Relaxed surfaces of CuGe2P3 (Cc)

Miller indices refer to the conventional cell with roughly a = 6.6 Å, b = 11.5 Å, c = 6.6 Å, beta = 109.2°. A slab's termination, or an adsorbate's site, needn't be the most stable one. Unless it was free, the lattice is the bulk crystal's, which may come from another functional.

A (010) slab (4 Cu, 8 Ge and 12 P atoms), relaxed in r2SCAN+rVV10:
24
Lattice="6.5161 0 0 2.1475 6.1656 0 0 0 23.6945" pbc="T T F"
P 4.3 0.739 7.002
P 2.098 3.883 6.997
Ge 4.066 2.915 7.578
Cu 8.413 6.025 7.579
Ge 3.374 0.124 9.027
P 1.108 0.813 9.012
Ge 1.152 3.17 8.965
P 5.45 3.927 9.075
Ge 6.475 0.11 10.942
Cu 4.361 3.1 10.851
P 2.272 3.918 10.898
P 4.308 0.869 11.017
P 5.382 3.952 12.678
Cu 3.287 0.018 12.844
P 1.198 0.836 12.797
Ge 7.549 3.193 12.752
P 4.376 0.845 14.619
Ge 0.078 0.087 14.729
Ge 4.447 3.206 14.667
P 2.182 3.896 14.682
Cu 7.339 2.942 16.116
Ge 5.14 5.998 16.116
P 1.024 0.8 16.697
P 5.373 3.822 16.692

A (11-1) slab (6 Cu, 12 Ge and 18 P atoms), relaxed in r2SCAN+rVV10 with the first 12 atoms held:
36
Lattice="6.5283 0 0 -2.1802 7.235 0 0 0 27.4761" pbc="T T F"
Cu 1.913 0.557 11.922
Ge 0.896 4.1 11.882
P 5.18 3.509 12.272
P 4.149 7.144 12.301
Ge 5.153 1.526 13.563
Ge 4.109 5.157 13.586
P 3.001 0.778 13.888
P 1.882 4.532 13.979
Ge 1.971 2.445 15.078
Cu 0.855 6.152 15.141
P -1.24 5.414 15.546
P -0.265 1.907 15.594
Ge 4.336 0.246 7.244
P 0.566 4.037 7.255
P 1.979 0.493 7.434
Cu 2.506 5.049 7.601
Ge -0.28 5.719 8.646
Ge 0.883 2.189 8.709
P 5.153 1.538 9.126
P 4.065 5.077 9.138
Cu 4.1 3.159 10.314
Ge 2.996 6.753 10.306
P 1.998 2.453 10.731
P 0.758 6.17 10.766
Ge 4.179 7.051 16.672
Cu 5.199 3.532 16.793
P 1.942 6.381 17.002
P 3.101 2.823 17.233
Ge 3.236 0.731 18.445
Ge 1.896 4.507 18.448
P 0.947 0.297 18.716
P -0.291 3.69 18.853
Cu 5.96 1.64 19.618
Ge -1.514 5.446 19.587
P 2.849 5.448 20.434
P 4.336 0.355 20.496

A (101) slab (12 Cu, 24 Ge and 36 P atoms), relaxed in r2SCAN+rVV10 with the first 24 atoms held:
72
Lattice="10.6336 0 0 0 11.3143 0 0 0 23.7246" pbc="T T F"
P 1.359 6.537 10.848
P 6.676 10.434 10.848
Ge 2.725 0.929 10.854
Cu 7.986 0.957 10.948
P 6.703 2.794 10.939
P 1.386 2.863 10.939
Cu 2.669 4.701 10.948
Ge 8.042 4.728 10.854
Ge 2.621 8.46 10.941
Ge 7.938 8.512 10.941
P 6.599 6.587 10.987
P 1.282 10.385 10.987
P 9.338 0.88 12.737
P 4.021 4.777 12.737
Ge 0.071 6.587 12.743
Ge 5.388 10.385 12.743
Ge 10.601 2.802 12.83
Ge 5.284 2.855 12.83
Cu 5.331 6.614 12.837
P 4.048 8.452 12.828
P 9.365 8.52 12.828
Cu 0.014 10.358 12.837
P 3.945 0.93 12.876
P 9.262 4.728 12.876
P 1.223 6.419 6.709
P 6.54 10.552 6.709
P 1.237 2.714 7.046
P 6.554 2.943 7.046
P 6.51 6.733 7.022
P 1.193 10.239 7.022
Ge 7.661 1.02 7.527
Ge 2.344 4.637 7.527
Cu 2.306 0.814 7.597
Cu 7.623 4.844 7.597
Ge 2.066 8.224 7.742
Ge 7.383 8.747 7.742
P 4.081 0.793 8.942
P 9.398 4.864 8.942
Cu 0.198 6.684 8.874
Cu 5.515 10.287 8.874
Ge 5.336 2.765 8.998
Ge 0.019 2.892 8.998
Ge 5.335 6.558 8.96
P 3.991 8.499 9.046
P 9.308 8.472 9.046
Ge 0.018 10.413 8.96
P 9.29 0.988 9.138
P 3.973 4.67 9.138
Ge 7.953 0.911 14.593
Ge 2.636 4.747 14.593
P 6.864 6.427 14.629
P 1.547 10.545 14.629
P 1.334 2.802 14.712
P 6.651 2.855 14.712
P 1.249 6.63 14.751
Ge 2.676 8.515 14.755
Ge 7.993 8.457 14.755
P 6.565 10.342 14.751
Cu 2.898 1.068 14.921
Cu 8.215 4.589 14.921
Ge 5.058 6.564 15.936
Ge 10.375 10.407 15.936
Ge 4.797 2.537 16.138
Ge 10.114 3.12 16.138
Cu 10.222 6.602 16.213
Cu 4.906 10.37 16.213
P 9.174 0.988 16.59
P 3.858 4.669 16.59
P 3.922 8.389 16.682
P 9.239 8.583 16.682
P 3.83 0.816 17.069
P 9.146 4.841 17.069

A (13-3) slab (12 Cu, 24 Ge and 36 P atoms), relaxed in r2SCAN+rVV10 with the first 24 atoms held:
72
Lattice="11.2933 0 0 -3.7669 10.6768 0 0 0 23.6775" pbc="T T F"
P 2.375 9.973 10.84
Ge 8.097 0.605 10.899
Cu 0.482 0.671 10.892
Ge 4.223 0.674 10.936
P 6.153 4.55 10.89
P -1.354 4.683 10.874
P 2.303 4.702 10.913
Ge 4.318 5.924 10.885
Cu 0.467 5.99 10.879
Ge 7.96 5.976 10.91
P -1.476 10.022 10.9
P 6.215 9.977 10.953
P 0.502 1.961 12.725
P 4.342 1.965 12.838
P 7.944 2.01 12.785
Ge 2.458 3.269 12.783
Cu 6.135 3.336 12.777
Ge 9.876 3.339 12.821
P 0.513 7.215 12.775
P 4.3 7.348 12.759
P 7.956 7.367 12.798
Ge -1.321 8.589 12.77
Ge 2.32 8.641 12.794
Cu 6.12 8.655 12.764
P 6.23 4.487 6.671
P 2.348 9.93 6.689
P -1.363 4.588 7.05
P -1.433 9.779 6.964
P 6.089 9.77 6.956
P 2.416 4.551 7.124
Cu 0.448 0.202 7.517
Ge 4.241 0.204 7.527
Cu 7.977 5.59 7.522
Ge 7.964 0.213 7.563
Ge 4.525 5.511 7.567
Ge 0.485 5.697 7.782
Cu 6.077 3.54 8.826
Cu 2.433 8.863 8.812
Ge 9.953 3.264 8.94
P 0.466 1.842 8.997
P 4.349 2.008 9.013
P 7.875 2.064 8.999
Ge 2.292 3.213 9.045
P 8.014 7.27 8.953
P 4.21 7.351 9.004
Ge -1.376 8.643 8.977
Ge 6.153 8.717 9.02
P 0.638 7.482 9.123
P 6.166 4.698 14.529
P -1.356 10.014 14.65
Ge 0.39 0.642 14.732
Ge 8.115 0.609 14.716
P 2.315 4.652 14.682
Ge 4.236 6.008 14.717
Ge 8.144 5.976 14.724
P 6.132 9.865 14.68
P 2.257 10.066 14.664
Cu 4.188 0.777 14.802
P -1.237 4.666 14.764
Cu 0.524 6.19 14.841
Ge 2.55 2.778 16.057
Cu 10.038 2.904 16.13
Ge 6.209 3.049 16.108
Ge 2.265 8.187 16.07
Ge -1.445 8.223 16.151
Cu 6.103 8.228 16.15
P 8.09 1.894 16.635
P 0.617 1.768 16.728
P 4.205 7.147 16.699
P 7.965 7.1 16.736
P 4.428 1.884 16.893
P 0.426 7.259 16.98

A (11-1) slab (6 Cu, 12 Ge and 18 P atoms), relaxed in r2SCAN+rVV10 with the first 12 atoms held:
36
Lattice="6.5283 0 0 -2.1802 7.235 0 0 0 27.3138" pbc="T T F"
Ge 0.832 2.203 11.904
Ge -0.303 5.807 11.882
P 4.072 5.059 12.207
P 5.134 1.578 12.297
Ge 3.043 6.725 13.397
Cu 4.107 3.197 13.46
P 2.012 2.459 13.864
P 0.807 6.187 13.913
Ge 0.896 4.1 15.013
Cu 1.913 0.557 15.052
P 5.18 3.509 15.403
P 4.149 7.144 15.432
Ge 2.886 2.171 7.159
P -0.57 5.626 7.164
P 0.592 2.035 7.275
Ge 1.166 6.979 7.578
Ge -0.28 3.753 8.525
Cu 0.87 0.143 8.56
P 3.978 3.176 9.044
P 3.02 6.722 8.996
Ge 4.167 1.163 10.237
Cu 2.961 4.825 10.228
P 1.895 0.549 10.58
P 0.832 4.176 10.589
Ge 5.123 1.536 16.721
Ge 4.14 5.146 16.706
P 2.944 0.84 17.096
P 1.871 4.548 17.059
Ge 1.974 2.577 18.375
Cu 1.057 6.236 18.367
P -1.149 5.502 18.644
P -0.352 1.855 18.798
Cu 4.823 3.491 19.436
Ge 3.61 6.796 19.419
P 2.786 3.542 20.367
P 1.959 5.593 20.432

A (010) slab (6 Cu, 12 Ge and 18 P atoms), relaxed in r2SCAN+rVV10 with the first 20 atoms held:
36
Lattice="6.5161 0 0 2.1475 6.1656 0 0 0 29.3517" pbc="T T F"
Ge 6.413 0.05 10.918
Cu 4.329 3.089 10.891
P 2.223 3.861 10.918
P 4.264 0.847 10.967
P 5.338 3.93 12.727
Cu 3.255 0.007 12.804
P 1.149 0.778 12.777
Ge 7.487 3.133 12.777
P 4.295 0.758 14.642
Ge 4.363 3.123 14.65
Ge 0.031 0.04 14.702
P 2.111 3.84 14.71
Cu 7.587 3.089 16.548
Ge 3.155 0.05 16.575
P 1.006 0.847 16.625
P 5.481 3.861 16.575
P 4.407 0.778 18.434
Ge 4.228 3.133 18.434
P 2.08 3.93 18.384
Cu 6.513 0.007 18.461
P 4.261 0.718 6.957
P 2.05 3.845 7.01
Ge 4.031 2.886 7.564
Cu 8.359 5.993 7.569
Ge 3.341 0.094 8.986
P 1.068 0.766 9.001
Ge 1.104 3.124 8.976
P 5.403 3.897 9.087
P 1.071 0.814 20.264
Ge 3.288 0.041 20.376
Ge 1.157 3.177 20.366
P 5.399 3.849 20.351
Cu 4.027 2.91 21.783
Ge 8.363 5.969 21.788
P 4.234 0.762 22.342
P 2.076 3.801 22.395

A (101) slab (18 Cu, 36 Ge and 54 P atoms), relaxed in r2SCAN+rVV10 with the first 36 atoms held:
108
Lattice="10.6336 0 0 0 11.3143 0 0 0 29.3919" pbc="T T F"
P 9.338 0.88 12.737
P 4.021 4.777 12.737
Ge 0.071 6.587 12.743
Ge 5.388 10.385 12.743
Ge 10.601 2.802 12.83
Ge 5.284 2.855 12.83
Cu 5.331 6.614 12.837
P 4.048 8.452 12.828
P 9.365 8.52 12.828
Cu 0.014 10.358 12.837
P 3.945 0.93 12.876
P 9.262 4.728 12.876
Ge 8.05 0.929 14.633
Ge 2.733 4.728 14.633
P 6.684 6.537 14.626
P 1.367 10.434 14.626
Cu 2.677 0.957 14.726
P 1.394 2.794 14.717
P 6.711 2.863 14.717
Cu 7.993 4.701 14.726
Ge 2.629 8.512 14.719
Ge 7.946 8.46 14.719
P 1.29 6.587 14.765
P 6.607 10.385 14.765
P 4.029 0.88 16.515
P 9.346 4.777 16.515
Ge 5.396 6.587 16.522
Ge 0.079 10.385 16.522
Ge 5.292 2.802 16.608
Ge 10.608 2.855 16.608
Cu 0.022 6.614 16.615
P 4.056 8.52 16.606
P 9.373 8.452 16.606
Cu 5.339 10.358 16.615
P 9.269 0.93 16.655
P 3.953 4.728 16.655
P 1.252 6.436 6.685
P 6.568 10.536 6.685
P 6.5 6.733 7.006
P 1.183 10.238 7.006
P 1.231 2.714 7.051
P 6.548 2.943 7.051
Ge 7.645 1.013 7.539
Ge 2.328 4.644 7.539
Cu 2.302 0.809 7.583
Cu 7.618 4.848 7.583
Ge 2.074 8.236 7.748
Ge 7.391 8.735 7.748
Cu 0.208 6.69 8.844
Cu 5.525 10.282 8.844
P 4.092 0.789 8.909
P 9.409 4.868 8.909
Ge 5.317 2.777 8.994
Ge 0 2.88 8.994
Ge 5.338 6.557 8.956
Ge 0.021 10.414 8.956
P 3.995 8.505 9.061
P 9.312 8.466 9.061
P 9.269 0.977 9.161
P 3.953 4.68 9.161
Ge 2.755 0.903 10.824
Ge 8.072 4.754 10.824
P 1.36 6.592 10.82
P 6.677 10.379 10.82
P 1.378 2.839 10.93
P 6.695 2.818 10.93
Cu 7.936 0.946 10.971
Cu 2.62 4.711 10.971
P 6.582 6.569 10.987
Ge 2.638 8.511 10.977
Ge 7.955 8.461 10.977
P 1.265 10.402 10.987
Ge 2.715 0.938 18.4
Ge 8.031 4.719 18.4
P 1.349 6.528 18.401
P 6.666 10.443 18.401
P 6.719 2.773 18.484
P 1.402 2.884 18.484
P 6.623 6.62 18.548
Ge 2.643 8.426 18.459
Ge 7.96 8.546 18.459
P 1.306 10.351 18.548
Cu 8.056 0.916 18.616
Cu 2.739 4.741 18.616
P 9.587 0.763 20.336
P 4.27 4.894 20.336
Ge 10.615 6.569 20.265
Ge 5.299 10.402 20.265
P 3.898 0.967 20.418
Ge 0.022 2.824 20.42
Ge 5.339 2.833 20.42
P 9.214 4.69 20.418
P 4.005 8.454 20.357
P 9.321 8.518 20.357
Cu 5.598 6.741 20.598
Cu 0.281 10.231 20.598
Ge 7.732 0.895 21.573
Ge 2.415 4.762 21.573
Ge 7.476 8.202 21.791
Ge 2.159 8.769 21.791
Cu 2.252 0.938 21.89
Cu 7.569 4.719 21.89
P 6.606 2.722 22.329
P 1.289 2.935 22.329
P 1.216 6.645 22.257
P 6.532 10.327 22.257
P 6.518 6.491 22.751
P 1.201 10.48 22.751

A (13-3) slab (18 Cu, 36 Ge and 54 P atoms), relaxed in r2SCAN+rVV10 with the first 36 atoms held:
108
Lattice="11.2933 0 0 -3.7669 10.6768 0 0 0 29.3324" pbc="T T F"
P 0.502 1.961 12.725
P 4.342 1.965 12.838
P 7.944 2.01 12.785
Ge 2.458 3.269 12.783
Cu 6.135 3.336 12.777
Ge 9.876 3.339 12.821
P 0.513 7.215 12.775
P 4.3 7.348 12.759
P 7.956 7.367 12.798
Ge -1.321 8.589 12.77
Ge 2.32 8.641 12.794
Cu 6.12 8.655 12.764
Cu 4.248 0.643 14.649
P 6.156 4.626 14.61
P -1.34 10.013 14.644
Ge 0.447 0.629 14.679
Ge 8.099 0.577 14.655
P -1.298 4.63 14.723
P 2.305 4.675 14.67
Ge 8.111 5.934 14.668
Cu 0.496 6.001 14.662
Ge 4.237 6.004 14.706
P 6.167 9.88 14.66
P 2.317 10.032 14.683
P 4.294 1.868 16.545
P 8.081 2.001 16.529
Ge 2.46 3.242 16.54
Cu 9.901 3.308 16.534
P 0.516 7.291 16.495
Cu 6.149 8.665 16.547
P 0.444 2.02 16.568
Ge 6.101 3.294 16.564
P 4.356 7.295 16.608
P 7.958 7.34 16.555
Ge 2.472 8.599 16.553
Ge -1.403 8.669 16.591
P 6.24 4.483 6.657
P 2.337 9.918 6.667
P -1.36 4.599 7.049
P -1.448 9.779 6.96
P 6.082 9.759 6.96
P 2.42 4.539 7.131
Cu 0.435 0.2 7.514
Ge 4.234 0.201 7.511
Cu 7.978 5.592 7.526
Ge 7.944 0.181 7.576
Ge 4.537 5.491 7.575
Ge 0.494 5.684 7.811
Cu 6.063 3.548 8.815
Cu 2.45 8.878 8.798
Ge 9.947 3.245 8.915
P 0.455 1.818 9.018
P 4.36 1.976 9.015
P 7.859 2.069 8.984
Ge 2.303 3.164 9.019
P 4.206 7.343 8.999
P 8.015 7.263 8.972
Ge -1.382 8.643 8.971
Ge 6.15 8.711 9.024
P 0.648 7.508 9.093
Cu 0.484 6.005 10.799
P 2.407 9.988 10.826
Cu 0.467 0.645 10.925
Ge 8.101 0.65 10.894
P -1.357 4.643 10.858
P 2.312 4.646 10.887
P 6.128 4.553 10.877
Ge 4.287 5.941 10.897
Ge 7.967 5.949 10.919
P -1.486 10.012 10.909
Ge 4.231 0.649 10.964
P 6.19 9.973 10.96
Ge 0.528 0.585 18.408
Cu 4.272 0.59 18.397
P 2.428 4.673 18.419
Ge 8.128 5.9 18.417
Ge 0.444 5.982 18.433
Cu 4.264 5.958 18.416
P 6.144 9.904 18.394
Ge 8.052 0.665 18.505
P -1.328 4.508 18.465
P 6.11 4.673 18.455
P -1.342 9.963 18.514
P 2.347 9.978 18.459
P 4.302 1.977 20.152
P 0.434 1.954 20.326
P 4.269 7.152 20.338
P 8.076 7.31 20.311
P 0.385 7.371 20.33
P 8.208 1.998 20.432
Ge 2.371 3.293 20.357
Ge 6.269 3.275 20.378
Ge 2.479 8.571 20.39
Ge 6.052 8.605 20.424
Cu 9.965 3.542 20.545
Cu -1.451 8.765 20.47
Ge 0.695 0.067 21.687
Ge 0.378 5.455 21.696
Cu 8.183 0.221 21.779
Ge 4.346 0.35 21.755
Cu 4.236 5.513 21.806
Ge 7.993 5.507 21.806
P 2.334 4.436 22.334
P 2.472 9.89 22.286
P 6.1 4.392 22.392
P 6.28 9.766 22.394
P -1.199 9.875 22.561
P -1.442 4.585 22.701

A (11-1) slab (10 Cu, 20 Ge and 30 P atoms), relaxed in r2SCAN+rVV10 with the first 24 atoms held:
60
Lattice="6.5283 0 0 -2.1802 7.235 0 0 0 37.1" pbc="T T F"
P 3.001 0.778 13.888
P 1.882 4.532 13.979
Ge 1.971 2.445 15.078
Cu 0.855 6.152 15.141
P -1.24 5.414 15.546
P -0.265 1.907 15.594
Cu 5.189 3.512 16.734
Ge 4.173 7.054 16.694
P 3.078 2.864 17.113
P 1.928 6.463 17.084
Ge 3.037 0.877 18.398
Ge 1.901 4.481 18.375
P -0.251 3.733 18.7
P 0.81 0.252 18.791
Ge -1.281 5.399 19.89
Cu -0.217 1.871 19.953
P 4.216 1.133 20.358
P 3.012 4.861 20.406
Ge 3.101 2.774 21.506
Cu 1.937 6.466 21.546
P 0.857 2.183 21.896
P -0.174 5.818 21.925
Ge 0.829 0.2 23.187
Ge -0.215 3.831 23.21
Ge 4.353 0.227 7.238
P 0.581 4.02 7.248
P 1.993 0.471 7.422
Cu 2.517 5.039 7.6
Ge -0.26 5.702 8.644
Ge 0.897 2.167 8.698
P 5.168 1.521 9.118
P 4.074 5.082 9.137
Cu 4.102 3.146 10.284
Ge 3.022 6.755 10.331
P 2.012 2.424 10.72
P 0.775 6.16 10.756
Cu 1.918 0.533 11.928
Ge 0.916 4.085 11.86
P 5.182 3.504 12.234
P 4.16 7.146 12.342
Ge 5.152 1.532 13.558
Ge 4.114 5.139 13.58
P 3.013 6.727 23.516
P 4.098 3.18 23.6
Cu 3.029 4.814 24.654
Ge 4.191 1.125 24.794
P 1.922 0.601 25.237
P 0.971 4.087 25.161
Ge -0.169 5.723 26.291
Cu 0.853 2.218 26.403
P 4.112 5.049 26.57
P 5.302 1.52 26.894
Ge 3.218 6.624 28.04
Ge 4.056 3.207 28.074
P 0.925 6.209 28.328
P 1.86 2.42 28.461
Cu 1.606 0.356 29.205
Ge 0.74 4.187 29.398
P 5.017 4.138 30.053
P 4.332 6.285 30.075

A (13-1) slab (8 Cu, 16 Ge and 24 P atoms), relaxed in r2SCAN+rVV10 with the first 24 atoms held:
48
Lattice="7.5564 0 0 -1.9057 9.7779 0 0 0 24.2489" pbc="T T F"
P 5.552 2.728 10.146
P 1.913 2.762 10.231
P 3.658 5.915 10.249
P 1.854 9.169 10.21
P 5.632 9.209 10.154
P 0.018 6.006 10.253
Ge -0.112 3.754 10.934
Ge 1.869 0.556 11.027
Ge 5.647 0.587 10.984
Cu 3.76 3.784 10.989
Ge 5.55 6.997 10.956
Cu 1.865 7.059 10.967
P 3.748 3.767 13.23
P 1.763 7.065 13.222
P 1.774 0.473 13.325
P 5.691 0.565 13.329
P -0.03 3.728 13.286
P 5.68 7.099 13.307
Cu -0.018 1.618 14.043
Ge 3.667 1.556 14.032
Ge 3.656 8.09 14.01
Ge 1.858 4.923 14.06
Ge 5.636 4.893 14.103
Cu -0.029 8.121 14.065
P 3.741 1.655 7.023
P 1.826 4.899 7.005
P 5.594 4.877 7.007
P -0.124 8.177 7.054
P 3.754 8.202 7.115
P -0.16 1.613 7.553
Ge 1.788 9.239 7.841
Ge 1.86 2.7 7.868
Cu 5.56 2.77 7.895
Ge -0.107 5.996 7.868
Ge 3.739 6.006 7.897
Cu 5.609 9.237 7.929
P 3.793 1.624 16.341
P 0.187 8.054 16.319
P 0.13 1.73 16.357
P 1.901 4.856 16.395
P 5.711 4.88 16.411
P 3.793 8.188 16.353
Cu 5.722 2.675 16.568
Cu 3.8 5.995 16.618
Ge -1.731 9.288 16.65
Ge 0.021 5.925 17.433
Ge 1.99 2.72 17.498
Ge 1.937 9.311 17.485

A (001) slab (4 Cu, 8 Ge and 12 P atoms), relaxed in r2SCAN+rVV10 with the first 12 atoms held:
24
Lattice="6.5161 0 0 3.2581 5.6572 0 0 0 24.2289" pbc="T T F"
P 4.301 0.88 10.153
P 7.59 2.863 10.242
P 4.444 4.728 10.222
Ge 6.45 0.929 10.95
Ge 3.326 2.802 10.96
Cu 6.55 4.701 10.993
P 6.485 4.777 13.236
P 6.629 0.93 13.304
P 3.258 2.794 13.325
Ge 5.51 2.855 14.043
Ge 8.634 4.728 14.033
Cu 2.218 0.957 14.076
P 2.193 0.844 7.062
P 8.623 4.657 7.081
P 5.382 2.697 7.255
Cu 4.308 0.84 7.901
Ge 7.628 2.727 7.869
Ge 4.29 4.666 7.856
P 2.476 0.768 16.381
P 5.568 2.655 16.39
P 8.869 4.662 16.364
Cu 4.543 4.6 16.609
Ge 7.837 2.633 16.773
Ge 4.543 0.809 17.549

A (241) slab (12 Cu, 24 Ge and 36 P atoms), relaxed in r2SCAN+rVV10 with the first 28 atoms held:
72
Lattice="8.4411 0 0 0.8563 14.54 0 0 0 24.9856" pbc="T T F"
P 7.379 3.426 10.508
Ge 6.58 10.293 10.508
P 2.401 1.767 10.774
Ge 1.496 8.631 10.799
P 5.691 0.07 11
Ge 4.872 6.887 11.215
P 1.431 12.984 11.389
Cu 8.199 5.264 11.495
Cu 3.151 3.621 11.821
P 4.837 11.247 11.783
Ge 6.518 1.911 12.107
P 8.193 9.585 12.074
Ge 1.503 0.377 12.36
P 3.158 8.05 12.36
P 6.621 6.39 12.625
Ge 5.716 13.255 12.651
P 1.47 4.694 12.852
Ge 9.092 11.511 13.067
P 4.794 3.068 13.241
Cu 3.978 9.888 13.346
P 8.201 1.331 13.635
Cu 7.371 8.245 13.673
P 3.972 14.209 13.926
Ge 2.297 6.535 13.958
Ge 5.723 5.001 14.212
P 7.378 12.674 14.212
Ge 0.638 3.339 14.503
P 2.4 11.014 14.477
P 5.887 5.763 7.366
P 4.031 6.943 7.425
Ge 1.598 13.271 7.736
P 2.165 3.476 7.772
Ge 5.04 11.342 7.768
P 4.062 2.393 8.131
Ge 7.53 7.551 8.092
P 7.939 0.585 8.156
Cu 4.147 9.047 8.313
Cu 9.044 11.132 8.251
P 3.853 13.314 8.616
Ge 2.53 5.656 8.729
P 7.058 11.821 8.868
Ge 5.542 4.027 8.996
P 2.294 10.015 9.113
Ge 0.678 2.225 9.282
Cu 3.94 0.628 9.6
P 5.814 8.333 9.581
P 0.615 6.622 9.808
Cu 8.257 13.597 9.856
Ge 3.171 11.853 10.287
P 3.974 4.99 10.391
P 5.685 9.273 14.54
Ge 4.023 1.623 14.925
P 0.658 7.705 15.015
Cu 8.161 14.523 15.233
P 4.017 6.061 15.592
Cu 3.114 12.881 15.594
Ge 6.618 10.957 15.733
P 7.38 4.417 15.787
P 2.229 2.65 16.12
Ge 1.608 9.571 16.126
P 5.497 0.705 16.441
Ge 5.107 8.127 16.407
Cu 6.452 2.649 16.684
Cu 2.45 4.847 16.659
P 1.1 13.508 16.72
Ge 8.734 6.211 16.811
P 4.61 11.625 16.783
Ge 1.793 0.445 17.126
P 8.048 9.951 17.423
P 3.633 9.725 17.562
P 7.131 7.923 17.789
Ge 4.84 13.934 17.809

A (13-2) slab (10 Cu, 20 Ge and 30 P atoms), relaxed in r2SCAN+rVV10 with the first 24 atoms held:
60
Lattice="8.4411 0 0 -2.5055 11.0118 0 0 0 25.5181" pbc="T T F"
P 4.041 2.308 10.782
P 3.071 5.971 10.767
P 2.356 9.756 10.824
Cu 5.684 0.815 11.086
Ge 4.821 4.516 11.113
Ge 3.969 8.056 11.077
P 0.634 3.579 12.03
P -1.05 10.828 11.96
P -0.219 7.079 12.071
Cu 1.493 5.629 12.326
Ge 0.613 9.201 12.317
Ge 2.317 1.98 12.369
P 6.434 0.938 13.212
P 4.898 8.287 13.227
P 5.719 4.723 13.27
Ge 7.332 3.023 13.522
Cu 6.541 6.793 13.531
Ge 5.678 10.494 13.558
P 2.313 5.795 14.405
P 3.144 2.046 14.516
P 1.492 9.558 14.475
Cu 4.856 0.596 14.771
Ge 3.976 4.168 14.762
Ge 3.174 7.959 14.814
P 4.739 2.398 7.022
P 4.084 6.044 6.964
P 3.037 9.816 7.134
Cu 5.34 4.407 7.757
Ge 4.376 8.039 7.815
Ge 6.098 0.89 8.009
P 2.136 0.005 8.228
P 1.502 3.824 8.2
P 0.605 7.309 8.219
Ge 3.037 2.11 8.612
Cu 2.466 5.96 8.554
Ge 1.276 9.477 8.705
P 6.563 4.852 9.531
P 5.735 8.583 9.627
P 7.504 1.142 9.731
Ge -0.092 3.316 9.788
Ge -0.956 6.997 9.877
Cu -1.839 10.624 9.882
P -0.225 3.257 15.687
P -1.175 6.941 15.663
P -1.859 10.717 15.747
Ge 0.577 5.437 16.034
Ge -0.226 9.019 16.011
Cu 1.524 1.817 16.116
P 5.956 0.83 16.761
Cu 5.426 6.487 16.83
P 4.886 4.34 16.899
P 4.056 8.208 16.938
Ge 6.744 2.948 17.583
Ge 5.076 10.26 17.603
Ge 4.003 0.321 17.761
Ge 2.815 3.705 17.776
Cu 2.192 7.436 17.892
P 0.794 9.186 18.095
P 1.322 5.385 18.217
P 2.228 1.627 18.374

A (15-1) slab (10 Cu, 20 Ge and 30 P atoms), relaxed in r2SCAN+rVV10 with the first 24 atoms held:
60
Lattice="7.5564 0 0 1.8615 14.4457 0 0 0 24.4329" pbc="T T F"
Ge 5.647 1.393 10.427
Ge 1.869 1.373 10.475
P 3.786 11.425 10.641
P 7.425 11.335 10.656
Ge 1.761 12.543 11.117
Cu 5.633 12.606 11.114
P 1.763 8.2 11.234
P 5.68 8.251 11.31
Ge 3.656 9.369 11.786
Cu 7.527 9.411 11.833
P 3.748 4.979 11.944
P 7.527 4.953 12.007
Ge 1.858 6.286 12.509
Ge 5.636 6.265 12.557
P 1.774 1.781 12.738
P 5.691 1.872 12.723
Ge 3.667 2.99 13.199
Cu 7.538 3.053 13.196
P 5.53 13.092 13.316
P 1.891 13.143 13.392
Cu 3.738 14.303 13.915
Ge 7.423 14.261 13.868
P 7.516 9.872 14.026
P 3.737 9.845 14.089
P 3.726 12.646 7.037
P 7.571 12.674 7.055
P 1.867 9.444 7.672
P 5.649 9.508 7.727
Cu 1.886 13.507 7.938
Ge 5.641 13.397 7.973
P 7.558 6.398 8.446
Ge 3.697 10.714 8.351
Ge 7.591 10.737 8.381
P 3.669 6.444 8.93
Ge 5.671 7.578 9.045
P 1.889 3.25 9.13
P 5.591 3.255 9.072
Cu 1.834 7.635 9.058
Ge 7.501 4.433 9.689
Cu 3.745 4.424 9.774
P 7.541 0.087 9.87
P 3.759 0.083 9.977
Ge 1.82 11.147 14.629
Ge 5.647 11.18 14.625
P 1.825 6.73 14.809
P 5.69 6.797 14.827
Cu 3.736 7.813 14.882
P 3.743 3.611 15.437
P 7.616 3.713 15.408
Cu 5.659 4.693 15.479
Ge 7.539 8.05 15.598
P 5.618 0.42 16.149
P 2.001 0.516 16.114
Ge 7.556 1.66 16.288
Ge 1.916 4.888 16.328
Ge 3.743 12.759 16.694
Cu 7.544 12.754 16.769
P 1.845 11.533 16.897
P 5.662 11.556 16.9
Ge 3.852 1.842 17.041
